Relaxed structures from a DFT study of Ge on S's site in free-standing monolayer 1T-HfS2

They can include metastable forms and reference structures, such as a clean host or a free molecule. Learned potentials proposed many of the starting structures, and made any amorphous part.

A slab (GeHf36S71, charge +1, net moment 1 μB), relaxed in r2SCAN+rVV10:
108
Lattice="21.7999 0 0 -10.8999 18.8793 0 0 0 19" pbc="T T F"
S 1.871 1.017 7.595
S 5.516 1.083 7.814
S 19.967 1.111 7.766
S -0.061 4.178 7.766
S 3.748 4.25 7.764
S 18.007 4.288 7.821
S -7.263 16.709 7.814
S 10.909 16.656 7.765
S 16.307 1.088 7.924
S -1.871 7.359 7.924
S 1.825 7.35 7.899
S -3.618 16.773 7.913
S 7.263 16.771 7.899
S 9.103 1.08 7.96
S 12.705 1.079 7.978
S 7.302 4.231 7.953
S 10.889 4.226 8.027
S 14.492 4.228 8.002
S 5.465 7.353 7.983
S 9.081 7.353 8.042
S 16.301 7.362 8.002
S -3.666 10.484 7.978
S -0.008 10.492 7.953
S 3.643 10.489 7.976
S 7.275 10.484 8.023
S 10.889 10.485 8.042
S 14.502 10.483 8.027
S -5.467 13.603 7.96
S -1.821 13.626 7.956
S 1.818 13.634 7.973
S 5.455 13.627 7.977
S 9.081 13.617 7.983
S 12.704 13.588 7.955
S 0.006 16.789 7.956
S 3.626 16.787 7.954
S 12.69 7.357 8.058
Hf 1.897 3.175 8.902
Hf 10.914 18.797 8.904
Hf 19.762 3.274 9.049
Hf -7.22 18.853 9.078
Hf 18.151 0.006 9.28
Hf 5.504 3.169 9.283
Hf -0.012 6.303 9.279
Hf -5.434 15.725 9.338
Hf 12.724 15.677 9.284
Hf -3.617 18.869 9.338
Hf 9.086 3.144 9.446
Hf 16.256 3.15 9.416
Hf 3.632 6.312 9.363
Hf 18.117 6.373 9.416
Hf 1.805 9.443 9.376
Hf 5.442 9.449 9.435
Hf -1.82 9.456 9.379
Hf -7.263 12.586 9.447
Hf -3.631 12.592 9.402
Hf -0.003 12.592 9.404
Hf 3.624 12.591 9.417
Hf 7.255 12.589 9.435
Hf -1.813 15.731 9.379
Hf 1.81 15.733 9.404
Hf 5.441 15.742 9.376
Hf 9.067 15.725 9.364
Hf -0.003 18.875 9.402
Hf 3.617 18.875 9.379
Hf 12.678 3.154 9.451
Hf 7.265 6.311 9.463
Hf 10.886 6.303 9.501
Hf 14.502 6.311 9.486
Hf 9.075 9.445 9.491
Hf 12.701 9.447 9.501
Hf 16.324 9.469 9.451
Hf 10.884 12.579 9.462
S 3.473 2.061 10.623
S 1.764 5.048 10.611
S -9.131 17.99 10.622
S 9.226 17.974 10.612
S 18.272 2.137 10.687
S -1.797 5.134 10.687
S -5.531 17.878 10.689
S 7.2 2.083 10.792
S 5.389 5.181 10.803
S -0.005 8.322 10.785
S 3.599 8.342 10.828
S -1.817 11.528 10.834
S 1.807 11.516 10.838
S -7.287 14.75 10.792
S -3.653 14.71 10.818
S -0.007 14.688 10.833
S 3.647 14.703 10.839
S 7.291 14.737 10.828
S 10.925 14.768 10.804
S -1.849 17.835 10.818
S 1.825 17.835 10.835
S 5.507 17.869 10.786
S 10.883 2.081 10.881
S 14.543 2.082 10.862
S 9.049 5.228 10.901
S 12.707 5.234 10.921
S 16.367 5.235 10.855
S -3.615 8.39 10.861
S 7.233 8.386 10.905
S 10.884 8.4 10.935
S 14.538 8.405 10.921
S 5.437 11.545 10.868
S -5.443 11.561 10.881
S 9.071 11.569 10.904
S 12.714 11.575 10.901
Ge 1.248 1.378 11.405

A slab (GeHf36S71, charge +1, net moment 1 μB), relaxed in HSE06:
108
Lattice="21.8967 0 0 -10.9484 18.9631 0 0 0 19" pbc="T T F"
S 20.001 1.012 7.586
S 1.827 1.112 7.76
S 16.348 1.077 7.809
S 0.052 4.186 7.762
S 3.806 4.303 7.804
S 18.122 4.261 7.76
S 10.927 16.725 7.762
S 7.283 16.78 7.807
S 5.505 1.087 7.915
S 14.549 4.243 7.948
S -1.844 7.372 7.898
S 1.868 7.385 7.915
S -0.004 10.53 7.949
S 9.125 13.64 7.949
S -7.311 16.839 7.896
S 3.624 16.841 7.912
S -3.656 16.855 7.948
S 9.126 1.078 7.973
S 12.744 1.08 7.958
S 7.334 4.243 7.994
S 10.951 4.239 8.024
S 5.518 7.39 7.992
S 12.767 7.379 8.041
S 16.4 7.375 7.982
S -3.669 10.526 7.974
S 3.672 10.524 7.972
S 7.322 10.525 8.023
S 10.949 10.527 8.04
S 14.579 10.524 8.019
S -5.491 13.683 7.974
S -1.837 13.688 7.969
S 1.818 13.681 7.953
S 5.482 13.658 7.957
S 12.762 13.676 7.982
S -0.016 16.858 7.953
S 9.142 7.385 8.054
Hf 19.98 3.171 8.896
Hf 10.913 18.879 8.898
Hf 2.046 3.288 9.031
Hf 7.244 18.93 9.083
Hf 3.648 0.001 9.264
Hf 16.359 3.173 9.264
Hf 0.002 6.319 9.269
Hf 9.103 15.744 9.266
Hf 5.452 15.791 9.333
Hf 3.628 18.948 9.333
Hf 12.764 3.15 9.441
Hf 5.563 3.158 9.398
Hf 9.156 3.161 9.441
Hf 18.241 6.325 9.361
Hf 3.692 6.399 9.394
Hf -5.475 9.483 9.427
Hf -1.823 9.475 9.371
Hf 1.819 9.491 9.368
Hf 5.491 9.51 9.439
Hf -7.299 12.641 9.426
Hf -3.652 12.641 9.41
Hf -0.006 12.641 9.397
Hf 3.639 12.644 9.393
Hf 7.286 12.641 9.439
Hf -5.48 15.808 9.371
Hf -1.828 15.797 9.396
Hf 1.814 15.796 9.374
Hf 12.772 15.795 9.364
Hf -3.645 18.952 9.365
Hf -0.004 18.952 9.394
Hf 7.322 6.334 9.475
Hf 10.954 6.324 9.493
Hf 14.593 6.33 9.456
Hf 9.129 9.486 9.492
Hf 12.772 9.481 9.483
Hf 10.953 12.634 9.454
S 18.394 2.061 10.615
S -1.778 5.057 10.599
S -9.281 18.055 10.6
S 9.156 18.057 10.614
S 3.538 2.145 10.667
S 1.805 5.153 10.666
S 5.541 17.948 10.683
S 7.279 2.086 10.844
S 14.657 2.086 10.78
S 16.474 5.192 10.791
S 5.447 5.253 10.835
S -3.625 8.373 10.818
S -0.004 8.35 10.771
S 3.623 8.42 10.843
S -1.826 11.561 10.825
S 1.814 11.572 10.821
S -0.005 14.746 10.821
S -7.334 14.796 10.818
S -3.674 14.763 10.825
S 3.658 14.767 10.808
S 7.31 14.81 10.78
S 10.909 14.83 10.794
S -5.545 17.946 10.769
S -1.846 17.909 10.82
S 1.845 17.908 10.807
S 10.954 2.083 10.87
S 12.798 5.246 10.891
S 9.123 5.251 10.906
S 7.284 8.437 10.906
S 10.955 8.432 10.923
S 14.622 8.417 10.893
S -5.472 11.59 10.854
S 5.456 11.605 10.868
S 9.117 11.622 10.89
S 12.776 11.616 10.891
Ge 20.62 1.365 11.414

A slab (GeHf36S71, charge +1, net moment 3 μB), relaxed in HSE06:
108
Lattice="21.8967 0 0 -10.9484 18.9631 0 0 0 19" pbc="T T F"
S 1.813 1.061 7.883
S 5.49 1.066 7.936
S 16.407 1.066 7.936
S 20.085 1.061 7.883
S 0 4.199 7.884
S 3.738 4.265 7.881
S 18.159 4.265 7.881
S -1.844 7.381 7.936
S 1.844 7.381 7.937
S 0 10.538 7.949
S -7.302 16.835 7.936
S 7.302 16.836 7.936
S 10.948 16.754 7.881
S -3.646 16.854 7.949
S 3.647 16.854 7.948
S 9.13 1.066 7.968
S 12.767 1.066 7.967
S 7.318 4.227 7.981
S 10.948 4.227 7.993
S 14.579 4.227 7.98
S 5.495 7.384 7.981
S 9.13 7.378 8.009
S 12.766 7.378 8.009
S 16.402 7.384 7.98
S -3.663 10.534 7.968
S 3.664 10.534 7.968
S 7.31 10.528 7.994
S 10.948 10.527 8.009
S 14.587 10.528 7.994
S -5.482 13.684 7.968
S -1.827 13.694 7.96
S 1.827 13.693 7.96
S 5.482 13.684 7.968
S 9.126 13.673 7.98
S 12.771 13.673 7.981
S 0 16.859 7.96
Hf 1.942 3.229 9.173
Hf 19.954 3.228 9.173
Hf 10.949 18.829 9.173
Hf 0.001 6.338 9.334
Hf -7.283 18.954 9.334
Hf 7.284 18.955 9.333
Hf 5.517 3.156 9.4
Hf 9.135 3.162 9.419
Hf 12.761 3.162 9.418
Hf 16.378 3.158 9.4
Hf 7.31 6.327 9.436
Hf 10.949 6.324 9.448
Hf 14.587 6.327 9.435
Hf -3.669 6.36 9.4
Hf 3.67 6.361 9.4
Hf -1.823 9.492 9.376
Hf 1.823 9.492 9.376
Hf 5.482 9.491 9.419
Hf 9.127 9.479 9.448
Hf 12.77 9.48 9.448
Hf 16.415 9.491 9.419
Hf -7.295 12.631 9.419
Hf -3.646 12.644 9.398
Hf 0 12.646 9.39
Hf 3.647 12.644 9.397
Hf 7.295 12.632 9.418
Hf 10.948 12.629 9.435
Hf -9.1 15.766 9.4
Hf -5.464 15.798 9.376
Hf -1.821 15.8 9.39
Hf 1.821 15.8 9.389
Hf 5.464 15.798 9.375
Hf 9.1 15.767 9.4
Hf -3.64 18.956 9.376
Hf 0 18.959 9.397
Hf 3.641 18.956 9.375
S 3.598 2.121 10.743
S 18.299 2.121 10.742
S -1.811 5.215 10.742
S 1.811 5.215 10.743
S -9.161 17.948 10.743
S 9.161 17.948 10.743
S 7.29 2.094 10.835
S 10.949 2.096 10.848
S 14.606 2.094 10.834
S 5.459 5.258 10.834
S 16.438 5.258 10.833
S -3.634 8.426 10.835
S 0 8.402 10.797
S 3.634 8.426 10.835
S -5.465 11.593 10.848
S -1.82 11.582 10.823
S 1.82 11.582 10.823
S 5.466 11.594 10.848
S 0 14.749 10.824
S -7.293 14.763 10.835
S -3.653 14.756 10.823
S 3.653 14.756 10.822
S 7.293 14.763 10.834
S 10.948 14.767 10.833
S -5.496 17.922 10.797
S -1.833 17.909 10.822
S 1.833 17.909 10.822
S 5.496 17.922 10.796
S 9.12 5.258 10.868
S 12.777 5.258 10.867
S 7.289 8.429 10.868
S 10.948 8.428 10.882
S 14.608 8.429 10.867
S 9.118 11.596 10.867
S 12.779 11.596 10.867
Ge 0.001 2.106 11.119

A slab (GeHf36S71, charge +1, net moment 1 μB), relaxed in HSE06:
108
Lattice="21.8967 0 0 -10.9484 18.9631 0 0 0 19" pbc="T T F"
S 1.882 1.021 7.586
S 5.539 1.087 7.813
S 20.056 1.12 7.764
S -0.065 4.195 7.764
S 3.765 4.269 7.767
S 18.078 4.312 7.817
S 10.959 16.729 7.766
S -7.296 16.783 7.812
S 16.378 1.095 7.925
S -1.883 7.392 7.925
S 1.832 7.38 7.901
S -3.637 16.849 7.92
S 7.298 16.847 7.901
S 9.141 1.088 7.968
S 12.757 1.087 7.985
S 7.334 4.25 7.962
S 10.934 4.248 8.039
S 14.55 4.251 8.009
S 5.487 7.384 7.989
S 16.367 7.398 8.009
S -3.686 10.532 7.984
S -0.01 10.539 7.955
S 3.658 10.534 7.98
S 7.307 10.53 8.03
S 14.561 10.531 8.038
S 12.76 13.647 7.962
S -5.495 13.663 7.967
S -1.832 13.689 7.961
S 1.824 13.696 7.975
S 5.479 13.689 7.98
S 9.123 13.679 7.989
S 0.002 16.866 7.962
S 3.642 16.863 7.955
S 9.119 7.387 8.056
S 12.742 7.393 8.072
S 10.936 10.533 8.056
Hf 1.903 3.181 8.898
Hf 10.97 18.885 8.897
Hf 19.839 3.295 9.038
Hf -7.254 18.937 9.078
Hf 18.234 0.009 9.274
Hf 5.522 3.178 9.282
Hf -0.014 6.328 9.274
Hf -5.464 15.798 9.34
Hf 12.782 15.752 9.28
Hf -3.64 18.957 9.341
Hf 16.323 3.165 9.413
Hf 3.645 6.333 9.365
Hf 18.193 6.405 9.413
Hf -1.832 9.498 9.375
Hf 1.81 9.481 9.375
Hf 5.463 9.49 9.436
Hf -0.007 12.649 9.403
Hf 3.639 12.648 9.415
Hf 7.286 12.648 9.436
Hf -3.652 12.651 9.405
Hf -1.827 15.804 9.382
Hf 1.816 15.806 9.403
Hf 5.467 15.816 9.375
Hf 9.111 15.8 9.363
Hf -0.009 18.961 9.406
Hf 3.632 18.961 9.376
Hf 9.119 3.158 9.453
Hf 12.729 3.168 9.456
Hf 7.292 6.336 9.467
Hf 10.931 6.331 9.511
Hf 14.564 6.341 9.492
Hf 9.113 9.488 9.499
Hf 12.756 9.492 9.512
Hf 16.394 9.516 9.456
Hf -7.299 12.647 9.452
Hf 10.932 12.64 9.468
S 3.484 2.067 10.617
S 1.767 5.066 10.603
S -9.172 18.072 10.616
S 9.27 18.061 10.602
S 18.349 2.151 10.676
S -1.812 5.157 10.676
S -5.557 17.957 10.687
S 7.228 2.092 10.793
S 5.408 5.201 10.803
S -0.008 8.357 10.777
S 3.612 8.38 10.823
S -1.825 11.579 10.829
S 1.813 11.567 10.83
S -7.322 14.818 10.792
S -3.672 14.776 10.817
S -0.007 14.753 10.828
S 3.662 14.77 10.831
S 7.322 14.806 10.823
S 10.974 14.84 10.802
S -1.859 17.915 10.818
S 1.833 17.915 10.83
S 5.532 17.952 10.778
S 10.93 2.089 10.883
S 14.606 2.092 10.858
S 9.084 5.252 10.906
S 12.762 5.257 10.923
S 16.439 5.258 10.852
S -3.632 8.429 10.858
S 7.26 8.424 10.904
S 10.928 8.44 10.941
S 14.602 8.443 10.924
S -5.468 11.614 10.882
S 5.458 11.598 10.862
S 9.107 11.625 10.904
S 12.767 11.631 10.905
Ge 1.251 1.383 11.414

A slab (GeHf36S71, net moment 2 μB), relaxed in HSE06:
108
Lattice="21.8967 0 0 -10.9484 18.9631 0 0 0 19" pbc="T T F"
S 1.851 1.034 7.786
S 20.046 1.039 7.795
S -0.004 4.246 7.787
S 3.671 4.225 7.831
S 18.229 4.224 7.843
S 10.949 16.838 7.84
S 5.49 1.057 7.865
S 9.13 1.06 7.903
S 12.769 1.06 7.905
S 16.407 1.058 7.871
S 7.307 4.218 7.9
S 10.949 4.219 7.92
S 14.592 4.219 7.906
S -1.838 7.386 7.869
S 1.834 7.386 7.864
S 5.483 7.378 7.897
S 9.128 7.376 7.922
S 12.77 7.376 7.925
S 16.415 7.377 7.904
S -3.657 10.536 7.903
S -0.001 10.539 7.892
S 3.657 10.537 7.899
S 7.304 10.532 7.914
S 10.949 10.531 7.922
S 14.594 10.532 7.918
S -5.477 13.688 7.902
S -1.827 13.695 7.902
S 1.826 13.695 7.901
S 5.477 13.69 7.899
S 9.125 13.689 7.899
S 12.773 13.689 7.9
S -7.295 16.84 7.866
S 7.295 16.843 7.868
S -3.645 16.854 7.891
S 0 16.859 7.902
S 3.646 16.856 7.893
Hf 0.002 0.018 9.19
Hf -1.812 3.154 9.191
Hf 1.812 3.156 9.171
Hf 3.648 0.001 9.274
Hf 7.297 0 9.319
Hf 10.949 0.001 9.339
Hf 14.6 0.001 9.324
Hf 18.249 0.002 9.281
Hf 5.462 3.155 9.306
Hf 9.12 3.161 9.345
Hf 12.776 3.161 9.348
Hf 16.433 3.157 9.313
Hf -3.64 6.313 9.312
Hf 0.002 6.32 9.276
Hf 3.643 6.315 9.303
Hf 7.295 6.318 9.341
Hf 14.602 6.319 9.347
Hf -5.473 9.478 9.345
Hf -1.825 9.479 9.322
Hf 1.825 9.48 9.318
Hf 5.474 9.479 9.34
Hf -7.301 12.645 9.343
Hf -3.65 12.642 9.338
Hf 0 12.641 9.332
Hf 3.651 12.642 9.335
Hf 7.302 12.646 9.34
Hf 10.948 12.647 9.341
Hf -9.126 15.814 9.308
Hf -5.476 15.804 9.32
Hf -1.825 15.803 9.333
Hf 1.825 15.803 9.332
Hf 5.476 15.804 9.32
Hf 9.126 15.817 9.308
Hf 10.949 6.321 9.36
Hf 9.123 9.482 9.356
Hf 12.773 9.483 9.359
S 3.591 2.111 10.691
S 18.301 2.108 10.701
S -1.797 5.221 10.699
S 1.801 5.216 10.691
S 5.451 5.256 10.748
S 0.002 8.407 10.737
S -5.493 17.921 10.736
S 5.492 17.919 10.74
S -9.15 17.957 10.698
S 9.152 17.953 10.699
S 7.277 2.105 10.756
S 10.947 2.105 10.777
S 14.617 2.105 10.761
S 9.114 5.264 10.783
S 12.779 5.264 10.786
S 16.444 5.256 10.756
S -3.638 8.412 10.76
S 3.639 8.41 10.752
S 7.291 8.424 10.779
S 10.947 8.429 10.792
S 14.604 8.425 10.785
S -5.473 11.59 10.775
S -1.823 11.582 10.764
S 1.824 11.581 10.761
S 5.473 11.589 10.77
S 9.123 11.598 10.779
S 12.772 11.598 10.781
S 0 14.749 10.765
S -7.308 14.768 10.757
S -3.655 14.754 10.763
S 3.655 14.753 10.762
S 7.308 14.766 10.755
S 10.948 14.774 10.751
S -1.833 17.912 10.763
S 1.831 17.911 10.765
Ge -0.001 2.112 11.214

A slab (GeHf36S71, net moment 4 μB), relaxed in HSE06:
108
Lattice="21.8967 0 0 -10.9484 18.9631 0 0 0 19" pbc="T T F"
S 1.818 1.062 7.898
S 5.491 1.063 7.944
S 16.406 1.063 7.933
S 20.083 1.062 7.893
S 0.002 4.202 7.903
S 3.732 4.261 7.878
S 18.167 4.262 7.871
S -1.839 7.384 7.943
S 1.841 7.383 7.945
S -7.297 16.839 7.941
S 7.299 16.837 7.932
S 10.95 16.761 7.867
S 3.645 16.853 7.95
S 9.13 1.061 7.974
S 12.765 1.061 7.969
S 7.316 4.225 7.979
S 10.947 4.222 7.978
S 14.58 4.226 7.971
S 5.493 7.383 7.977
S 9.128 7.376 7.994
S 12.768 7.377 7.992
S 16.405 7.384 7.974
S -3.658 10.536 7.975
S 0.001 10.539 7.958
S 3.659 10.535 7.974
S 7.306 10.529 7.977
S 10.949 10.528 7.991
S 14.592 10.531 7.978
S -5.476 13.686 7.974
S -1.825 13.694 7.976
S 1.825 13.693 7.973
S 5.477 13.685 7.968
S 9.125 13.673 7.969
S 12.774 13.675 7.972
S -3.645 16.854 7.957
S -0.001 16.857 7.973
Hf 1.945 3.23 9.198
Hf 19.952 3.229 9.192
Hf 10.949 18.825 9.184
Hf 0.001 6.336 9.348
Hf -7.285 18.955 9.345
Hf 7.287 18.956 9.333
Hf 5.515 3.158 9.405
Hf 9.134 3.163 9.417
Hf 12.763 3.163 9.412
Hf 16.381 3.159 9.393
Hf 7.31 6.326 9.427
Hf 10.949 6.325 9.432
Hf 14.588 6.327 9.422
Hf -3.668 6.357 9.398
Hf 3.67 6.357 9.402
Hf -1.824 9.489 9.389
Hf 1.825 9.489 9.39
Hf 5.483 9.489 9.416
Hf 9.128 9.479 9.431
Hf 12.77 9.479 9.431
Hf 16.415 9.489 9.415
Hf -3.647 12.643 9.41
Hf 0.001 12.644 9.408
Hf 3.649 12.643 9.406
Hf 7.297 12.632 9.411
Hf 10.949 12.631 9.42
Hf 14.601 12.632 9.415
Hf -9.102 15.768 9.397
Hf -5.467 15.799 9.388
Hf -1.822 15.801 9.407
Hf 1.824 15.801 9.403
Hf 5.468 15.799 9.38
Hf 9.103 15.768 9.391
Hf -3.642 18.959 9.389
Hf 0.001 18.961 9.407
Hf 3.644 18.959 9.38
S 18.292 2.119 10.748
S 9.159 17.942 10.745
S 3.605 2.119 10.758
S 7.292 2.099 10.849
S 10.951 2.1 10.848
S 14.608 2.099 10.84
S -1.815 5.22 10.754
S 1.815 5.221 10.758
S 5.465 5.262 10.836
S 16.433 5.26 10.829
S -3.639 8.423 10.846
S 0 8.403 10.812
S 3.641 8.425 10.848
S -5.469 11.591 10.849
S -1.822 11.581 10.838
S 1.824 11.582 10.837
S 5.47 11.593 10.847
S 0.002 14.75 10.845
S -7.298 14.76 10.845
S -3.654 14.755 10.837
S 3.657 14.756 10.831
S 7.298 14.761 10.839
S 10.947 14.761 10.827
S -9.161 17.942 10.75
S -5.496 17.922 10.81
S -1.831 17.911 10.836
S 1.835 17.912 10.832
S 5.498 17.923 10.8
S 9.122 5.262 10.86
S 12.777 5.261 10.857
S 7.294 8.429 10.859
S 10.949 8.428 10.874
S 14.604 8.428 10.857
S 9.121 11.595 10.855
S 12.776 11.594 10.856
Ge 0 2.101 11.133

A slab (GeHf36S71), relaxed in HSE06:
108
Lattice="21.8967 0 0 -10.9484 18.9631 0 0 0 19" pbc="T T F"
S 1.852 1.036 7.788
S 20.045 1.038 7.792
S -0.001 4.249 7.783
S 3.671 4.228 7.838
S 18.228 4.227 7.842
S 10.948 16.83 7.848
S 5.488 1.056 7.87
S 9.128 1.058 7.901
S 12.769 1.059 7.902
S 16.409 1.057 7.872
S 7.305 4.219 7.9
S 10.949 4.219 7.914
S 14.593 4.219 7.902
S -1.837 7.386 7.873
S 1.837 7.386 7.872
S 5.479 7.378 7.903
S 9.126 7.378 7.921
S 12.771 7.377 7.921
S 16.418 7.377 7.905
S -3.656 10.536 7.907
S 0 10.539 7.898
S 3.656 10.536 7.906
S 7.302 10.534 7.919
S 10.948 10.534 7.924
S 14.595 10.534 7.92
S -5.477 13.689 7.907
S -1.826 13.694 7.907
S 1.826 13.694 7.906
S 5.477 13.689 7.907
S 9.125 13.691 7.909
S 12.772 13.691 7.908
S -7.296 16.841 7.875
S 7.297 16.842 7.876
S -3.646 16.853 7.896
S 0 16.857 7.905
S 3.647 16.853 7.896
Hf 0.001 0.018 9.182
Hf -1.81 3.155 9.182
Hf 1.81 3.156 9.174
Hf 3.648 0.002 9.285
Hf 7.297 0.001 9.322
Hf 10.948 0.002 9.338
Hf 14.6 0.002 9.323
Hf 18.249 0.003 9.286
Hf 5.461 3.155 9.309
Hf 9.119 3.161 9.341
Hf 12.777 3.161 9.342
Hf 16.434 3.156 9.312
Hf -3.64 6.313 9.316
Hf 0.001 6.319 9.278
Hf 3.642 6.314 9.314
Hf 7.295 6.318 9.342
Hf 14.602 6.319 9.344
Hf -5.473 9.479 9.347
Hf -1.825 9.479 9.327
Hf 1.824 9.48 9.326
Hf 5.474 9.479 9.346
Hf -7.301 12.646 9.348
Hf -3.651 12.642 9.343
Hf 0 12.642 9.338
Hf 3.651 12.642 9.342
Hf 7.302 12.647 9.347
Hf 10.948 12.648 9.348
Hf -9.127 15.816 9.32
Hf -5.477 15.805 9.326
Hf -1.825 15.803 9.336
Hf 1.825 15.803 9.336
Hf 5.477 15.805 9.326
Hf 9.126 15.818 9.321
Hf 10.949 6.321 9.354
Hf 9.123 9.482 9.357
Hf 12.773 9.483 9.358
S 3.592 2.113 10.697
S 18.302 2.112 10.7
S -1.794 5.213 10.701
S 1.795 5.211 10.698
S 0 8.404 10.742
S -5.491 17.922 10.743
S 5.491 17.921 10.743
S -9.153 17.962 10.703
S 9.154 17.962 10.704
S 7.279 2.107 10.756
S 10.948 2.107 10.772
S 14.616 2.107 10.758
S 5.454 5.255 10.754
S 9.117 5.264 10.78
S 12.779 5.264 10.78
S 16.442 5.255 10.756
S -3.638 8.411 10.763
S 3.638 8.41 10.761
S 7.293 8.423 10.782
S 10.948 8.427 10.79
S 14.604 8.423 10.783
S -5.473 11.589 10.778
S -1.823 11.582 10.768
S 1.824 11.582 10.768
S 5.473 11.588 10.778
S 9.124 11.595 10.785
S 12.773 11.595 10.785
S 0 14.75 10.77
S -7.306 14.767 10.764
S -3.654 14.754 10.768
S 3.654 14.754 10.767
S 7.306 14.767 10.764
S 10.949 14.773 10.762
S -1.831 17.913 10.765
S 1.831 17.913 10.765
Ge 0.001 2.104 11.217

A slab (GeHf36S71, charge -1, net moment 1 μB), relaxed in r2SCAN+rVV10:
108
Lattice="21.7999 0 0 -10.8999 18.8793 0 0 0 19" pbc="T T F"
S 12.707 7.347 7.85
S 1.844 1.029 7.912
S 5.452 1.035 7.887
S 9.085 1.041 7.872
S 12.72 1.041 7.869
S 16.355 1.041 7.879
S 19.983 1.041 7.925
S 0.005 4.205 7.915
S 3.597 4.166 7.909
S 7.258 4.19 7.875
S 10.893 4.193 7.86
S 14.526 4.193 7.853
S 18.161 4.2 7.86
S -1.808 7.344 7.876
S 1.812 7.335 7.902
S 5.429 7.332 7.889
S 9.068 7.344 7.866
S 16.346 7.35 7.853
S -3.625 10.49 7.868
S 0.008 10.485 7.888
S 3.629 10.486 7.894
S 7.255 10.494 7.884
S 10.89 10.499 7.866
S 14.532 10.495 7.86
S -5.443 13.637 7.872
S -1.808 13.631 7.879
S 1.823 13.632 7.889
S 5.451 13.64 7.895
S 12.717 13.643 7.875
S 9.081 13.657 7.891
S -7.253 16.784 7.888
S -3.626 16.777 7.882
S 0.008 16.776 7.879
S 3.642 16.778 7.889
S 7.273 16.789 7.905
S 10.909 16.824 7.913
Hf 7.266 0.001 9.323
Hf 10.904 0.002 9.311
Hf 14.544 0.008 9.32
Hf 18.185 0.023 9.347
Hf -1.807 3.145 9.342
Hf 5.406 3.13 9.312
Hf 9.067 3.143 9.302
Hf 12.719 3.148 9.294
Hf 16.367 3.153 9.294
Hf -0.009 6.269 9.342
Hf 3.612 6.252 9.332
Hf 7.253 6.28 9.307
Hf 10.893 6.291 9.288
Hf 14.533 6.295 9.279
Hf 18.172 6.275 9.291
Hf -5.449 9.436 9.293
Hf -1.818 9.428 9.319
Hf 1.815 9.423 9.337
Hf 5.442 9.428 9.326
Hf 9.078 9.442 9.305
Hf 12.715 9.446 9.288
Hf -7.271 12.6 9.303
Hf -3.633 12.582 9.312
Hf 0.003 12.58 9.323
Hf 3.638 12.584 9.332
Hf 7.273 12.598 9.326
Hf 10.903 12.604 9.308
Hf -5.452 15.732 9.323
Hf -1.814 15.731 9.315
Hf 1.825 15.734 9.323
Hf 5.465 15.743 9.338
Hf -9.092 15.773 9.314
Hf 9.107 15.773 9.337
Hf 3.631 0 9.357
Hf 0.03 0.081 9.415
Hf 1.752 3.08 9.408
S 7.278 2.096 10.748
S 10.903 2.102 10.737
S 14.525 2.11 10.739
S 9.086 5.244 10.737
S 12.714 5.251 10.725
S 16.336 5.253 10.729
S -3.647 8.393 10.738
S 7.271 8.385 10.748
S 10.902 8.389 10.73
S 14.526 8.39 10.725
S -5.452 11.532 10.737
S 9.09 11.535 10.749
S 12.718 11.533 10.738
S 3.677 2.076 10.796
S 18.128 2.107 10.772
S 1.801 5.239 10.796
S 5.452 5.236 10.758
S -1.844 5.28 10.77
S -0.009 8.398 10.768
S 3.634 8.382 10.766
S -1.819 11.536 10.753
S 1.817 11.538 10.765
S 5.455 11.534 10.762
S -7.258 14.672 10.75
S -3.624 14.675 10.752
S 0.003 14.683 10.756
S 3.634 14.683 10.766
S 7.274 14.685 10.769
S 10.909 14.683 10.761
S -9.038 17.799 10.799
S -5.422 17.815 10.769
S -1.804 17.827 10.752
S 1.817 17.834 10.753
S 5.439 17.834 10.77
S 9.078 17.842 10.8
Ge -0.047 2.12 11.15
